Relaxed surfaces of Zr4AlN2 (P63/mmc)

Miller indices refer to the conventional cell with roughly a = 3.3 Å, c = 24.5 Å. A slab's termination, or an adsorbate's site, needn't be the most stable one. Unless it was free, the lattice is the bulk crystal's, which may come from another functional.

A (0001) slab (2 Al, 4 N and 8 Zr atoms, net moment 1.7 μB), relaxed in r2SCAN:
14
Lattice="3.2638 0 0 -1.6319 2.8266 0 0 0 37.1802" pbc="T T F"
Zr 1.632 0.942 7.538
N 0 0 8.787
Zr 0 1.884 10.042
Al 1.632 0.942 12.37
Zr 0 1.884 14.677
N 0 0 15.953
Zr 1.632 0.942 17.229
Zr 0 1.884 19.951
N 0 0 21.227
Zr 1.632 0.942 22.503
Al 0 1.884 24.811
Zr 1.632 0.942 27.138
N 0 0 28.393
Zr 0 1.884 29.642

A (10-10) slab (8 Al, 16 N and 32 Zr atoms, net moment 4.2 μB), relaxed in r2SCAN:
56
Lattice="3.2638 0 0 0 24.9083 0 0 0 30.075" pbc="T T F"
Al 1.632 6.227 8.084
Zr 0 3.842 8.568
Zr 0 8.612 8.568
N 1.632 2.533 9.304
N 1.632 9.921 9.304
Zr 0 1.379 10.327
Zr 0 11.076 10.327
Al 0 6.227 10.454
Zr 1.632 3.914 11.232
Zr 1.632 8.54 11.232
Zr 1.632 13.901 11.424
Zr 1.632 23.462 11.424
N 0 2.573 12.158
N 0 9.881 12.158
N 0 15.15 12.243
N 0 22.213 12.243
Zr 1.632 1.272 13.111
Al 1.632 6.227 13.121
Zr 1.632 11.182 13.111
Zr 1.632 16.354 13.26
Zr 1.632 21.008 13.26
Zr 0 3.857 14.003
Zr 0 8.598 14.003
Zr 0 13.803 14.154
Zr 0 23.559 14.154
Al 0 18.681 14.294
N 1.632 2.629 14.991
N 1.632 9.825 14.991
N 1.632 15.083 15.084
N 1.632 22.28 15.084
Al 0 6.227 15.781
Zr 0 1.349 15.921
Zr 0 11.105 15.921
Zr 0 16.311 16.072
Zr 0 21.052 16.072
Zr 1.632 3.9 16.815
Zr 1.632 8.554 16.815
Zr 1.632 13.726 16.964
Al 1.632 18.681 16.954
Zr 1.632 23.637 16.964
N 0 2.695 17.832
N 0 9.759 17.832
N 0 15.027 17.917
N 0 22.335 17.917
Zr 1.632 1.447 18.651
Zr 1.632 11.007 18.651
Zr 1.632 16.368 18.843
Zr 1.632 20.995 18.843
Al 0 18.681 19.621
Zr 0 13.833 19.748
Zr 0 23.53 19.748
N 1.632 14.987 20.771
N 1.632 22.375 20.771
Zr 0 16.296 21.507
Zr 0 21.066 21.507
Al 1.632 18.681 21.991

A (10-11) slab (8 Al, 16 N and 32 Zr atoms, net moment 4.3 μB), relaxed in r2SCAN:
56
Lattice="3.2638 0 0 1.6319 25.0681 0 0 0 28.5746" pbc="T T F"
Al 1.632 5.96 8.019
Zr 3.264 3.542 8.242
N 1.632 2.158 8.829
Zr 3.264 8.277 8.762
Zr 3.264 13.773 9.543
Zr 3.264 0.904 9.726
N 1.632 9.459 9.655
Al 3.264 5.729 10.378
N 1.632 14.874 10.468
Zr 3.264 23.043 10.545
Zr 3.264 10.636 10.712
Zr 1.632 3.331 10.89
N 1.632 21.72 11.238
Zr 1.632 7.956 11.42
N 3.264 1.895 11.669
Zr 3.264 15.892 11.653
Zr 3.264 20.422 12.129
Zr 1.632 13.21 12.167
Zr 1.632 0.504 12.485
N 3.264 9.194 12.457
Al 1.632 5.431 13.012
Al 1.632 18.033 12.95
N 3.264 14.36 13.286
Zr 1.632 22.864 13.277
Zr 3.264 2.972 13.635
Zr 1.632 10.313 13.576
N 3.264 21.501 14.075
Zr 3.264 7.689 14.162
Zr 1.632 15.467 14.413
N 1.632 1.655 14.499
Zr 1.632 20.184 14.94
Zr 3.264 12.843 14.999
Zr 3.264 0.292 15.297
N 1.632 8.796 15.289
Al 3.264 5.123 15.624
Al 3.264 17.725 15.562
N 1.632 13.961 16.117
Zr 3.264 22.652 16.089
Zr 1.632 2.734 16.446
Zr 3.264 9.945 16.408
Zr 1.632 7.264 16.922
N 1.632 21.261 16.906
Zr 3.264 15.2 17.155
N 3.264 1.435 17.337
Zr 3.264 19.825 17.684
Zr 1.632 12.52 17.863
Zr 1.632 0.113 18.03
N 3.264 8.282 18.107
Al 1.632 17.427 18.196
Zr 1.632 22.252 18.849
N 3.264 13.697 18.92
Zr 1.632 9.383 19.031
N 3.264 20.998 19.745
Zr 1.632 14.879 19.813
Zr 1.632 19.614 20.332
Al 3.264 17.195 20.555

A (20-21) slab (16 Al, 32 N and 64 Zr atoms, net moment 8.5 μB), relaxed in r2SCAN:
112
Lattice="3.2638 0 0 1.6319 49.8967 0 0 0 30.7563" pbc="T T F"
Al 1.632 6.08 8.132
Zr 3.264 3.678 8.5
Zr 3.264 8.436 8.73
N 1.632 2.336 9.173
Al 1.632 30.987 9.391
N 1.632 9.708 9.529
Zr 3.264 28.579 9.721
Zr 3.264 33.339 10.013
Zr 3.264 1.134 10.141
N 1.632 27.222 10.372
Al 3.264 5.965 10.497
Zr 3.264 38.872 10.539
Zr 3.264 10.811 10.608
N 1.632 34.564 10.848
Zr 3.264 48.164 11.099
Zr 1.632 3.62 11.167
Zr 3.264 26.011 11.327
Zr 1.632 8.235 11.389
N 1.632 40.015 11.41
Zr 1.632 13.576 11.837
Al 3.264 30.868 11.754
Zr 3.264 35.791 11.848
N 1.632 46.88 11.857
N 3.264 2.238 12.027
Zr 1.632 23.118 12.292
N 3.264 9.528 12.378
Zr 1.632 28.494 12.373
Zr 3.264 41.088 12.547
N 3.264 14.782 12.716
Zr 1.632 33.146 12.682
Zr 3.264 45.63 12.811
Zr 1.632 0.895 12.917
N 3.264 21.83 13.05
Al 1.632 5.835 13.162
N 3.264 27.096 13.22
Zr 1.632 38.433 13.185
Zr 1.632 10.78 13.394
N 3.264 34.435 13.66
Al 1.632 43.286 13.746
Zr 1.632 15.934 13.79
Zr 1.632 48.127 13.835
Zr 3.264 3.428 13.933
Zr 1.632 20.575 14.007
Zr 1.632 25.745 14.103
Zr 3.264 8.156 14.157
N 3.264 39.634 14.249
Al 1.632 30.698 14.392
Zr 3.264 13.345 14.56
Zr 1.632 35.605 14.725
N 3.264 46.806 14.7
N 1.632 2.154 14.864
Al 3.264 18.204 14.932
Zr 3.264 23.076 15.027
Zr 3.264 28.27 15.129
N 1.632 9.332 15.206
Zr 1.632 40.793 15.324
Zr 3.264 33.011 15.432
N 1.632 14.576 15.551
Zr 1.632 45.534 15.628
Zr 3.264 0.831 15.73
Al 3.264 5.704 15.824
N 1.632 21.753 15.892
Zr 3.264 38.199 16.031
N 1.632 26.998 16.056
Zr 3.264 10.563 16.196
Al 3.264 43.106 16.364
N 1.632 34.17 16.507
Zr 3.264 15.752 16.599
Zr 1.632 3.332 16.749
Zr 3.264 48.059 16.653
Zr 3.264 20.48 16.823
Zr 3.264 25.677 16.921
Zr 1.632 7.973 16.966
Al 3.264 30.518 17.011
N 1.632 39.369 17.097
Zr 1.632 13.128 17.362
N 1.632 46.709 17.537
Al 1.632 18.073 17.595
Zr 3.264 35.371 17.571
N 3.264 2.078 17.707
Zr 1.632 23.013 17.839
Zr 1.632 28.174 17.945
N 3.264 9.126 18.041
Zr 3.264 40.658 18.074
Zr 1.632 32.716 18.209
N 3.264 14.379 18.378
Zr 3.264 45.311 18.383
Zr 1.632 0.79 18.464
N 3.264 21.67 18.729
Zr 1.632 10.331 18.919
N 3.264 26.925 18.9
Zr 1.632 38.013 18.908
Al 1.632 42.936 19.002
N 3.264 33.789 19.346
Zr 1.632 15.672 19.368
Zr 1.632 47.793 19.429
Zr 1.632 20.288 19.589
Zr 1.632 25.64 19.657
N 3.264 39.24 19.908
Zr 3.264 13.097 20.148
Zr 1.632 34.932 20.218
Al 3.264 17.942 20.259
N 3.264 46.582 20.384
Zr 3.264 22.773 20.615
Zr 1.632 40.465 20.743
Zr 1.632 45.225 21.035
N 1.632 14.2 21.227
Al 3.264 42.817 21.366
N 1.632 21.572 21.583
Zr 3.264 15.471 22.026
Zr 3.264 20.23 22.256
Al 1.632 17.827 22.624

A (10-13) slab (8 Al, 16 N and 32 Zr atoms, net moment 1.8 μB), relaxed in r2SCAN:
56
Lattice="3.2638 0 0 1.6319 26.3121 0 0 0 25.2571" pbc="T T F"
Zr 3.264 2.895 7.638
N 1.632 1.406 7.891
N 3.264 9.352 7.977
Al 1.632 5.255 8.056
Zr 1.632 13.614 8.366
Zr 3.264 16.251 8.413
Zr 1.632 26.309 8.501
Zr 3.264 23.279 8.747
Zr 1.632 10.275 8.823
Zr 3.264 7.595 8.991
N 1.632 21.851 9.174
N 3.264 14.387 9.636
Zr 3.264 20.399 9.783
Zr 1.632 2.149 10.148
Al 1.632 17.945 10.15
Al 3.264 4.591 10.264
N 1.632 8.458 10.281
N 3.264 0.567 10.608
Zr 3.264 12.482 10.901
Zr 1.632 15.17 10.978
Zr 3.264 25.364 11.132
Zr 1.632 22.563 11.398
Zr 1.632 6.604 11.656
Zr 3.264 9.342 11.665
N 3.264 21.076 11.914
N 1.632 13.314 12.301
Zr 1.632 19.615 12.51
Al 3.264 17.094 12.59
Zr 3.264 1.232 12.747
Al 1.632 3.752 12.667
N 3.264 7.533 12.956
N 3.264 26.083 13.343
Zr 1.632 11.505 13.592
Zr 3.264 14.243 13.601
Zr 1.632 24.596 13.859
Zr 3.264 21.794 14.125
Zr 3.264 5.676 14.279
Zr 1.632 8.364 14.356
N 1.632 20.28 14.649
N 3.264 12.388 14.976
Al 1.632 16.256 14.993
Al 3.264 2.902 15.107
Zr 3.264 18.697 15.109
Zr 1.632 0.448 15.474
N 1.632 6.46 15.621
N 1.632 25.307 16.083
Zr 1.632 13.252 16.266
Zr 3.264 10.572 16.434
Zr 3.264 23.88 16.511
Zr 1.632 4.596 16.844
Zr 1.632 20.85 16.756
Zr 3.264 7.232 16.891
Al 3.264 15.591 17.201
N 1.632 11.494 17.281
N 3.264 19.441 17.366
Zr 1.632 17.951 17.619

A (20-23) slab (16 Al, 32 N and 64 Zr atoms, net moment 8.4 μB), relaxed in r2SCAN with the first 57 atoms held:
112
Lattice="3.2638 0 0 1.6319 50.5331 0 0 0 29.2399" pbc="T T F"
Al 1.632 5.032 11.755
Al 1.632 17.626 11.987
Zr 1.632 40.527 12.063
N 3.264 46.507 12.125
Zr 3.264 2.588 12.295
N 3.264 13.932 12.314
Zr 3.264 25.267 12.332
Zr 1.632 9.826 12.571
Zr 3.264 37.861 12.564
Zr 1.632 22.42 12.803
N 1.632 33.755 12.821
Zr 1.632 45.099 12.841
N 1.632 1.18 13.011
Zr 3.264 7.16 13.073
Al 3.264 30.061 13.148
Al 3.264 42.655 13.38
Zr 1.632 15.024 13.456
N 3.264 21.003 13.518
Zr 1.632 27.617 13.688
N 1.632 38.962 13.707
Zr 1.632 50.297 13.725
Zr 3.264 12.357 13.958
Zr 3.264 34.856 13.964
N 1.632 8.251 14.214
Zr 1.632 19.596 14.234
Zr 3.264 47.449 14.196
N 3.264 26.21 14.404
Al 3.264 4.558 14.541
Zr 1.632 32.189 14.466
Al 3.264 17.151 14.774
Zr 3.264 40.053 14.849
N 1.632 46.033 14.911
Zr 1.632 2.114 15.081
N 1.632 13.458 15.101
Zr 1.632 24.793 15.119
Zr 3.264 9.352 15.358
Zr 1.632 37.387 15.351
Zr 3.264 21.946 15.59
N 3.264 33.281 15.608
Zr 3.264 44.625 15.627
N 3.264 0.706 15.797
Zr 1.632 6.686 15.859
Al 1.632 29.587 15.935
Zr 3.264 14.549 16.242
Al 1.632 42.181 16.167
N 1.632 20.529 16.304
Zr 3.264 27.143 16.474
N 3.264 38.487 16.494
Zr 3.264 49.822 16.512
Zr 1.632 11.883 16.744
Zr 1.632 34.381 16.751
N 3.264 7.777 17.001
Zr 3.264 19.121 17.02
Zr 1.632 46.975 16.983
N 1.632 25.735 17.191
Al 1.632 4.083 17.328
Zr 3.264 31.715 17.253
Zr 3.264 7.939 7.694
Al 3.264 30.891 8.088
Zr 1.632 28.485 8.264
N 1.632 9.08 8.564
Zr 3.264 13.382 8.564
N 3.264 27.085 8.78
Zr 1.632 33.11 9.043
Al 3.264 5.38 9.291
N 1.632 14.475 9.496
Zr 1.632 2.995 9.617
Zr 1.632 25.787 9.61
Zr 3.264 10.246 9.683
Zr 1.632 38.434 9.948
N 3.264 34.21 10.019
N 3.264 1.584 10.149
Zr 3.264 22.849 10.129
Zr 1.632 7.606 10.34
Al 1.632 30.518 10.473
Zr 3.264 15.477 10.695
N 1.632 21.471 10.685
Zr 3.264 28.124 10.921
N 3.264 39.531 10.868
Zr 1.632 0.288 10.976
Zr 1.632 35.321 11.138
Zr 1.632 12.794 11.17
N 3.264 8.762 11.419
Zr 3.264 20.102 11.468
Zr 1.632 47.881 11.534
N 1.632 26.68 11.631
Zr 3.264 32.627 11.71
Al 1.632 16.697 17.437
Zr 1.632 39.615 17.606
N 3.264 45.563 17.686
Zr 3.264 24.367 17.781
Zr 3.264 1.587 17.852
N 3.264 12.98 17.91
Zr 1.632 8.802 17.983
Zr 3.264 36.921 18.175
Zr 1.632 21.44 18.325
N 1.632 32.709 18.448
Zr 1.632 44.117 18.396
N 1.632 0.229 18.64
Al 3.264 41.722 18.846
Zr 1.632 14.071 18.887
N 3.264 20.142 19.158
Zr 1.632 49.383 19.188
N 1.632 38.03 19.293
Zr 3.264 33.806 19.367
Zr 1.632 18.739 19.67
Zr 3.264 46.454 19.708
Al 3.264 16.322 19.799
Zr 3.264 39.129 20.274
N 1.632 45.155 20.536
Zr 3.264 43.755 21.051
Al 1.632 41.352 21.227
